Relaxed surfaces of Ni4GeAs (Pnma)

Miller indices refer to the conventional cell with roughly a = 6.5 Å, b = 3.0 Å, c = 15.2 Å. A slab's termination, or an adsorbate's site, needn't be the most stable one. Unless it was free, the lattice is the bulk crystal's, which may come from another functional.

A (114) slab (16 As, 16 Ge and 64 Ni atoms), relaxed in r2SCAN:
96
Lattice="6.9755 0 0 -1.6373 18.5627 0 0 0 21.8204" pbc="T T F"
As 2.318 9.791 6.822
As 0.702 16.907 6.969
Ge 0.85 5.007 7.132
Ge 3.737 2.751 7.193
Ni 3.601 0.311 7.411
Ni 5.478 4.515 7.388
Ni 3.567 11.563 7.464
Ni 5.519 16.161 7.454
Ni 2.256 7.488 7.598
Ni 0.176 9.427 7.597
Ni 0.713 14.633 7.605
As 4.165 18.092 7.585
Ni 1.366 2.684 7.726
Ni -0.295 6.898 7.68
Ni 1.023 0.077 7.848
Ni 5.732 1.786 7.842
As 4.433 6.709 7.767
Ge 5.806 11.3 7.841
Ni 5.225 13.597 7.76
Ge 2.86 13.752 7.83
Ni 4.415 9.162 7.875
Ni 2.76 16.245 8
Ni 2.961 4.816 8.077
Ni 1.126 11.973 8.074
Ge 6.576 3.475 9.177
Ni 2.263 10.013 9.191
Ge 2.45 1.193 9.296
As 0.885 8.129 9.314
As -0.624 15.126 9.33
Ni 0.743 17.14 9.499
Ni 0.912 5.673 9.604
Ni 4.592 0.274 9.733
Ni 4.232 2.951 9.685
Ni 5.162 5.37 9.678
Ni 5.568 7.829 9.692
Ni 4.078 14.713 9.68
Ni 5.034 17.162 9.672
Ni 3.697 12.14 9.814
Ni -0.657 12.758 9.764
Ni 0.03 1.192 9.977
Ni -0.309 10.16 10.112
Ni 1.509 14.335 10.128
Ni 1.673 3.215 10.232
Ge 4.282 9.73 10.243
Ni 3 7.591 10.286
As 2.855 16.565 10.344
As 3.018 5.061 10.406
Ge 1.379 11.872 10.424
As 6.324 6.294 11.414
Ge -0.65 18.046 11.396
Ni 6.342 3.764 11.535
As 4.849 13.353 11.477
Ge 5.06 1.626 11.577
Ni 0.694 8.14 11.589
Ni 2.676 1.196 11.708
Ni -0.78 15.583 11.692
Ni 2.337 10.163 11.843
Ni 4.008 17.779 12.006
Ni 3.774 3.527 12.129
Ni 4.18 5.986 12.143
Ni 5.11 8.405 12.135
Ni 4.75 11.081 12.088
Ni 2.671 12.756 12.149
Ni 3.627 15.205 12.141
Ni 1.386 17.16 12.056
Ni 1.454 5.682 12.216
Ni -0.014 12.778 12.322
As 1.481 3.226 12.506
Ge -0.083 10.162 12.524
As 1.354 14.792 12.49
Ni 0.103 1.343 12.629
Ge 2.766 7.88 12.644
Ni 6.381 6.54 13.744
Ni -0.397 17.945 13.747
Ni 4.945 13.674 13.82
Ni 4.927 2.193 13.946
Ge 3.536 0.056 13.979
Ni 3.61 9.569 13.979
Ni 1.344 11.279 13.972
Ge 4.845 16.166 13.99
Ni 2.662 4.458 14.141
As 4.909 4.646 14.054
Ni 1 8.671 14.094
Ni 2.48 16.321 14.06
Ni 2.19 1.928 14.223
Ni 0.11 3.868 14.222
As 3.54 11.826 14.236
Ni 0.016 15.285 14.216
Ni 3.864 6.841 14.432
Ni 5.741 11.044 14.41
Ni 2.186 13.758 14.366
Ni 4.138 18.356 14.357
Ge 5.605 8.605 14.627
Ge 1.517 6.349 14.688
As 0.027 13.012 14.851
As 0.049 1.565 14.998

A (114) slab with H added as an adsorbate (16 As, 16 Ge, 1 H and 64 Ni atoms), relaxed in r2SCAN with the first 48 atoms held:
97
Lattice="6.9755 0 0 -1.6373 18.5627 0 0 0 21.8204" pbc="T T F"
As 2.318 9.791 5.572
As 0.702 16.907 5.719
Ge 3.737 2.751 5.943
Ge 0.85 5.007 5.882
Ni 5.478 4.515 6.138
Ni 3.601 0.311 6.161
Ni 3.567 11.563 6.214
Ni 5.519 16.161 6.204
Ni 2.256 7.488 6.348
Ni 0.176 9.427 6.347
As 4.165 18.092 6.335
Ni -0.295 6.898 6.43
Ni 0.713 14.633 6.355
Ni 1.366 2.684 6.476
As 4.433 6.709 6.517
Ni 5.225 13.597 6.51
Ni 1.023 0.077 6.598
Ni 5.732 1.786 6.592
Ni 4.415 9.162 6.625
Ge 5.806 11.3 6.591
Ge 2.86 13.752 6.58
Ni 2.961 4.816 6.827
Ni 1.126 11.973 6.824
Ni 2.76 16.245 6.75
Ge 6.576 3.475 7.927
Ni 2.263 10.013 7.941
Ge 2.45 1.193 8.046
As 0.885 8.129 8.064
As -0.624 15.126 8.08
Ni 0.743 17.14 8.249
Ni 4.232 2.951 8.435
Ni 5.162 5.37 8.428
Ni 0.912 5.673 8.354
Ni 5.568 7.829 8.442
Ni 4.078 14.713 8.43
Ni 5.034 17.162 8.422
Ni 4.592 0.274 8.483
Ni -0.657 12.758 8.514
Ni 3.697 12.14 8.564
Ni 0.03 1.192 8.727
Ni -0.309 10.16 8.862
Ni 1.509 14.335 8.878
Ni 1.673 3.215 8.982
Ni 3 7.591 9.036
Ge 4.282 9.73 8.993
As 2.855 16.565 9.094
As 3.018 5.061 9.156
Ge 1.379 11.872 9.174
Ge -0.649 18.047 10.146
As 6.318 6.294 10.163
As 4.86 13.346 10.229
Ge 5.063 1.628 10.327
Ni 6.348 3.761 10.281
Ni 0.676 8.147 10.35
Ni -0.773 15.586 10.446
Ni 2.68 1.195 10.459
Ni 2.359 10.169 10.56
Ni 1.388 17.159 10.808
Ni 4.007 17.783 10.755
Ni 3.778 3.531 10.871
Ni 4.175 5.995 10.891
Ni 5.077 8.43 10.902
Ni 4.737 11.077 10.853
Ni 2.667 12.756 10.896
Ni 3.638 15.203 10.894
Ni 1.451 5.683 10.965
Ni -0.005 12.719 11.099
As 1.36 14.79 11.233
As 1.485 3.223 11.256
Ge -0.074 10.17 11.281
Ni 0.105 1.346 11.38
Ge 2.75 7.878 11.394
Ni 6.372 6.58 12.487
Ni -0.392 17.956 12.496
Ni 4.992 13.711 12.566
Ge 3.539 0.056 12.734
Ni 4.93 2.211 12.695
Ge 4.863 16.183 12.744
As 4.913 4.661 12.798
Ni 3.498 9.586 12.814
Ni 1.379 11.221 12.798
Ni 2.496 16.325 12.807
Ni 2.674 4.438 12.891
Ni 0.965 8.627 12.901
Ni 2.19 1.927 12.976
Ni 0.12 3.906 12.969
As 3.583 11.889 12.961
Ni 0.042 15.298 12.965
Ni 2.196 13.766 13.116
Ni 4.143 18.37 13.103
Ni 3.83 6.828 13.183
Ni 5.739 11.051 13.161
Ge 5.542 8.615 13.383
Ge 1.485 6.289 13.456
H 1.945 9.787 13.558
As 0.049 13.019 13.613
As 0.044 1.587 13.75

A (114) slab with H added as an adsorbate (16 As, 16 Ge, 1 H and 64 Ni atoms), relaxed in r2SCAN with the first 48 atoms held:
97
Lattice="6.9755 0 0 -1.6373 18.5627 0 0 0 21.8204" pbc="T T F"
As 2.318 9.791 5.572
As 0.702 16.907 5.719
Ge 3.737 2.751 5.943
Ge 0.85 5.007 5.882
Ni 5.478 4.515 6.138
Ni 3.601 0.311 6.161
Ni 3.567 11.563 6.214
Ni 5.519 16.161 6.204
Ni 2.256 7.488 6.348
Ni 0.176 9.427 6.347
As 4.165 18.092 6.335
Ni -0.295 6.898 6.43
Ni 0.713 14.633 6.355
Ni 1.366 2.684 6.476
As 4.433 6.709 6.517
Ni 5.225 13.597 6.51
Ni 1.023 0.077 6.598
Ni 5.732 1.786 6.592
Ni 4.415 9.162 6.625
Ge 5.806 11.3 6.591
Ge 2.86 13.752 6.58
Ni 2.961 4.816 6.827
Ni 1.126 11.973 6.824
Ni 2.76 16.245 6.75
Ge 6.576 3.475 7.927
Ni 2.263 10.013 7.941
Ge 2.45 1.193 8.046
As 0.885 8.129 8.064
As -0.624 15.126 8.08
Ni 0.743 17.14 8.249
Ni 4.232 2.951 8.435
Ni 5.162 5.37 8.428
Ni 0.912 5.673 8.354
Ni 5.568 7.829 8.442
Ni 4.078 14.713 8.43
Ni 5.034 17.162 8.422
Ni 4.592 0.274 8.483
Ni -0.657 12.758 8.514
Ni 3.697 12.14 8.564
Ni 0.03 1.192 8.727
Ni -0.309 10.16 8.862
Ni 1.509 14.335 8.878
Ni 1.673 3.215 8.982
Ni 3 7.591 9.036
Ge 4.282 9.73 8.993
As 2.855 16.565 9.094
As 3.018 5.061 9.156
Ge 1.379 11.872 9.174
Ge -0.644 18.046 10.139
As 6.318 6.295 10.165
As 4.843 13.357 10.228
Ge 5.061 1.621 10.329
Ni 6.34 3.762 10.284
Ni 0.688 8.139 10.337
Ni 2.675 1.197 10.457
Ni -0.77 15.59 10.476
Ni 2.332 10.168 10.593
Ni 4.735 11.092 10.84
Ni 1.402 17.176 10.8
Ni 4.017 17.767 10.77
Ni 3.775 3.522 10.88
Ni 4.173 5.985 10.894
Ni 5.098 8.409 10.885
Ni 2.652 12.773 10.922
Ni 3.638 15.215 10.886
Ni 1.449 5.683 10.963
Ni -0.019 12.795 11.08
As 1.358 14.801 11.218
As 1.479 3.225 11.255
Ge -0.09 10.161 11.266
Ni 0.105 1.339 11.378
Ge 2.754 7.876 11.398
Ni 6.369 6.527 12.496
Ni -0.404 17.945 12.488
Ni 4.948 13.687 12.58
Ge 3.538 0.043 12.735
Ni 4.931 2.179 12.695
Ni 3.577 9.57 12.736
Ni 1.334 11.281 12.717
As 4.903 4.633 12.802
Ni 0.977 8.665 12.843
Ge 4.877 16.157 12.754
Ni 2.484 16.296 12.838
Ni 2.653 4.454 12.889
Ni 2.194 1.923 12.969
Ni 0.105 3.857 12.969
As 3.526 11.837 12.997
Ni 5.711 10.996 13.148
Ni 0.068 15.253 13.05
Ni 4.139 18.341 13.117
Ni 3.848 6.825 13.184
Ni 2.139 13.769 13.185
Ge 1.504 6.342 13.441
Ge 5.574 8.58 13.376
As -0.026 12.939 13.602
As 0.054 1.551 13.748
H 1.673 15.297 13.883

A (114) slab with N added as an adsorbate (16 As, 16 Ge, 1 N and 64 Ni atoms), relaxed in r2SCAN with the first 48 atoms held:
97
Lattice="6.9755 0 0 -1.6373 18.5627 0 0 0 21.8204" pbc="T T F"
As 2.318 9.791 5.572
As 0.702 16.907 5.719
Ge 3.737 2.751 5.943
Ge 0.85 5.007 5.882
Ni 5.478 4.515 6.138
Ni 3.601 0.311 6.161
Ni 3.567 11.563 6.214
Ni 5.519 16.161 6.204
Ni 2.256 7.488 6.348
Ni 0.176 9.427 6.347
As 4.165 18.092 6.335
Ni -0.295 6.898 6.43
Ni 0.713 14.633 6.355
Ni 1.366 2.684 6.476
As 4.433 6.709 6.517
Ni 5.225 13.597 6.51
Ni 1.023 0.077 6.598
Ni 5.732 1.786 6.592
Ni 4.415 9.162 6.625
Ge 5.806 11.3 6.591
Ge 2.86 13.752 6.58
Ni 2.961 4.816 6.827
Ni 1.126 11.973 6.824
Ni 2.76 16.245 6.75
Ge 6.576 3.475 7.927
Ni 2.263 10.013 7.941
Ge 2.45 1.193 8.046
As 0.885 8.129 8.064
As -0.624 15.126 8.08
Ni 0.743 17.14 8.249
Ni 4.232 2.951 8.435
Ni 5.162 5.37 8.428
Ni 0.912 5.673 8.354
Ni 5.568 7.829 8.442
Ni 4.078 14.713 8.43
Ni 5.034 17.162 8.422
Ni 4.592 0.274 8.483
Ni -0.657 12.758 8.514
Ni 3.697 12.14 8.564
Ni 0.03 1.192 8.727
Ni -0.309 10.16 8.862
Ni 1.509 14.335 8.878
Ni 1.673 3.215 8.982
Ni 3 7.591 9.036
Ge 4.282 9.73 8.993
As 2.855 16.565 9.094
As 3.018 5.061 9.156
Ge 1.379 11.872 9.174
As 6.314 6.315 10.162
As 4.804 13.36 10.243
Ge -0.647 17.995 10.19
Ge 5.097 1.654 10.306
Ni 6.35 3.794 10.294
Ni 0.697 8.157 10.341
Ni 2.684 1.156 10.448
Ni -0.822 15.484 10.486
Ni 2.343 10.182 10.592
Ni 4.74 11.086 10.82
Ni 3.947 17.814 10.777
Ni 3.782 3.513 10.886
Ni 4.174 5.988 10.906
Ni 5.11 8.422 10.89
Ni 1.391 17.039 10.887
Ni 1.455 5.73 10.957
Ni 2.657 12.74 10.953
Ni 3.564 15.239 10.958
Ni -0.073 12.702 11.074
As 1.488 3.29 11.247
As 1.29 14.657 11.153
Ni 0.167 1.371 11.339
Ge -0.066 10.176 11.268
Ge 2.775 7.911 11.396
Ni -0.581 6.6 12.49
Ni -0.216 18.12 12.543
Ge 3.727 0.246 12.608
Ni 5.023 13.805 12.588
Ni 5.104 2.323 12.678
Ni 3.596 9.638 12.731
Ni 1.375 11.341 12.722
Ge 5.068 16.312 12.671
As 4.958 4.709 12.832
Ni 1.018 8.717 12.846
Ni 2.328 2.061 12.934
Ni 2.717 4.558 12.857
Ni 2.693 16.526 12.943
Ni 0.198 4.009 13
Ni 5.736 11.059 13.116
As 3.57 11.915 13.055
Ni 0.29 15.439 13.085
Ni 4.308 18.47 13.11
Ni 3.875 6.904 13.187
Ni 2.255 13.962 13.212
Ge 1.523 6.396 13.449
Ge 5.597 8.646 13.374
As -0.004 12.972 13.623
As 0.212 1.683 13.738
N 1.824 15.502 14.021

A (114) slab with N added as an adsorbate (16 As, 16 Ge, 1 N and 64 Ni atoms), relaxed in r2SCAN with the first 48 atoms held:
97
Lattice="6.9755 0 0 -1.6373 18.5627 0 0 0 21.8204" pbc="T T F"
As 2.318 9.791 5.572
As 0.702 16.907 5.719
Ge 3.737 2.751 5.943
Ge 0.85 5.007 5.882
Ni 5.478 4.515 6.138
Ni 3.601 0.311 6.161
Ni 3.567 11.563 6.214
Ni 5.519 16.161 6.204
Ni 2.256 7.488 6.348
Ni 0.176 9.427 6.347
As 4.165 18.092 6.335
Ni -0.295 6.898 6.43
Ni 0.713 14.633 6.355
Ni 1.366 2.684 6.476
As 4.433 6.709 6.517
Ni 5.225 13.597 6.51
Ni 1.023 0.077 6.598
Ni 5.732 1.786 6.592
Ni 4.415 9.162 6.625
Ge 5.806 11.3 6.591
Ge 2.86 13.752 6.58
Ni 2.961 4.816 6.827
Ni 1.126 11.973 6.824
Ni 2.76 16.245 6.75
Ge 6.576 3.475 7.927
Ni 2.263 10.013 7.941
Ge 2.45 1.193 8.046
As 0.885 8.129 8.064
As -0.624 15.126 8.08
Ni 0.743 17.14 8.249
Ni 4.232 2.951 8.435
Ni 5.162 5.37 8.428
Ni 0.912 5.673 8.354
Ni 5.568 7.829 8.442
Ni 4.078 14.713 8.43
Ni 5.034 17.162 8.422
Ni 4.592 0.274 8.483
Ni -0.657 12.758 8.514
Ni 3.697 12.14 8.564
Ni 0.03 1.192 8.727
Ni -0.309 10.16 8.862
Ni 1.509 14.335 8.878
Ni 1.673 3.215 8.982
Ni 3 7.591 9.036
Ge 4.282 9.73 8.993
As 2.855 16.565 9.094
As 3.018 5.061 9.156
Ge 1.379 11.872 9.174
As 6.313 6.312 10.165
As 4.83 13.385 10.227
Ge -0.722 17.973 10.239
Ge 5.123 1.68 10.283
Ni 6.372 3.814 10.294
Ni 0.695 8.153 10.337
Ni 2.666 1.15 10.42
Ni -0.727 15.467 10.359
Ni 2.363 10.157 10.597
Ni 3.862 17.923 10.733
Ni 4.759 11.105 10.831
Ni 1.359 17.141 10.761
Ni 3.815 3.487 10.919
Ni 4.177 5.961 10.907
Ni 5.108 8.404 10.888
Ni 2.652 12.773 10.903
Ni 1.454 5.704 10.953
Ni 3.641 15.263 10.964
Ni -0.02 12.786 11.065
As 1.508 3.241 11.246
Ge -0.064 10.184 11.26
As 1.352 14.786 11.286
Ni 0.176 1.323 11.382
Ge 2.763 7.861 11.396
Ni -0.575 6.53 12.497
Ge 3.807 0.188 12.575
Ni 4.99 13.549 12.6
Ni 5.146 2.172 12.702
Ni 3.628 9.529 12.734
Ni 1.364 11.321 12.716
Ni -0.121 18.057 12.683
As 4.954 4.618 12.821
Ni 1.002 8.703 12.841
Ni 2.252 16.447 12.848
Ni 2.343 1.983 12.916
Ni 2.699 4.513 12.865
Ni -0.185 15.432 12.921
Ni 0.183 3.898 12.976
As 3.564 11.759 12.96
Ni 4.421 18.125 13.106
Ni 3.892 6.846 13.185
Ni 5.784 11.004 13.158
Ni 2.298 13.796 13.17
Ge 1.536 6.375 13.445
Ge 5.626 8.584 13.386
Ge 4.24 15.589 13.359
N -1.241 16.837 13.447
As 0.082 13.021 13.605
As 0.224 1.591 13.776

A (114) slab with N added as an adsorbate (16 As, 16 Ge, 1 N and 64 Ni atoms), relaxed in r2SCAN with the first 48 atoms held:
97
Lattice="6.9755 0 0 -1.6373 18.5627 0 0 0 21.8204" pbc="T T F"
As 2.318 9.791 5.572
As 0.702 16.907 5.719
Ge 3.737 2.751 5.943
Ge 0.85 5.007 5.882
Ni 5.478 4.515 6.138
Ni 3.601 0.311 6.161
Ni 3.567 11.563 6.214
Ni 5.519 16.161 6.204
Ni 2.256 7.488 6.348
Ni 0.176 9.427 6.347
As 4.165 18.092 6.335
Ni -0.295 6.898 6.43
Ni 0.713 14.633 6.355
Ni 1.366 2.684 6.476
As 4.433 6.709 6.517
Ni 5.225 13.597 6.51
Ni 1.023 0.077 6.598
Ni 5.732 1.786 6.592
Ni 4.415 9.162 6.625
Ge 5.806 11.3 6.591
Ge 2.86 13.752 6.58
Ni 2.961 4.816 6.827
Ni 1.126 11.973 6.824
Ni 2.76 16.245 6.75
Ge 6.576 3.475 7.927
Ni 2.263 10.013 7.941
Ge 2.45 1.193 8.046
As 0.885 8.129 8.064
As -0.624 15.126 8.08
Ni 0.743 17.14 8.249
Ni 4.232 2.951 8.435
Ni 5.162 5.37 8.428
Ni 0.912 5.673 8.354
Ni 5.568 7.829 8.442
Ni 4.078 14.713 8.43
Ni 5.034 17.162 8.422
Ni 4.592 0.274 8.483
Ni -0.657 12.758 8.514
Ni 3.697 12.14 8.564
Ni 0.03 1.192 8.727
Ni -0.309 10.16 8.862
Ni 1.509 14.335 8.878
Ni 1.673 3.215 8.982
Ni 3 7.591 9.036
Ge 4.282 9.73 8.993
As 2.855 16.565 9.094
As 3.018 5.061 9.156
Ge 1.379 11.872 9.174
As 6.323 6.316 10.16
Ge -0.63 18.033 10.17
Ge 5.085 1.65 10.314
Ni 6.35 3.801 10.292
Ni 0.695 8.167 10.34
As 4.837 13.366 10.253
Ni 2.687 1.189 10.438
Ni -0.74 15.554 10.4
Ni 2.349 10.175 10.607
Ni 3.989 17.837 10.735
Ni 4.753 11.094 10.824
Ni 3.788 3.513 10.894
Ni 4.19 5.972 10.899
Ni 5.113 8.414 10.888
Ni 2.637 12.785 10.91
Ni 3.672 15.246 10.889
Ni 1.417 17.13 10.875
Ni 1.463 5.722 10.957
Ni -0.079 12.814 11.145
As 1.376 14.763 11.215
Ni 0.155 1.38 11.33
As 1.494 3.281 11.252
Ge -0.062 10.208 11.265
Ge 2.771 7.868 11.385
Ni -0.564 6.559 12.491
Ge 5.068 16.327 12.607
Ni -0.265 18.118 12.571
Ge 3.658 0.135 12.664
Ni 5.052 2.239 12.688
Ni 3.632 9.518 12.741
Ni 1.352 11.344 12.738
As 4.955 4.661 12.821
Ni 1.023 8.709 12.834
Ni 2.306 2.013 12.934
Ni 2.705 4.523 12.873
As 3.569 11.749 12.915
Ni 0.052 15.172 12.947
Ni 2.598 16.277 12.917
Ni 0.175 3.928 12.998
Ni 5.763 11.069 13.144
Ni 4.796 13.83 13.093
Ni 4.223 18.4 13.105
Ni 3.897 6.864 13.181
Ni 2.316 13.767 13.26
Ge 5.644 8.612 13.38
Ge 1.54 6.382 13.454
As 0.18 1.591 13.721
As 0.04 12.981 13.72
N 3.556 15.009 13.712
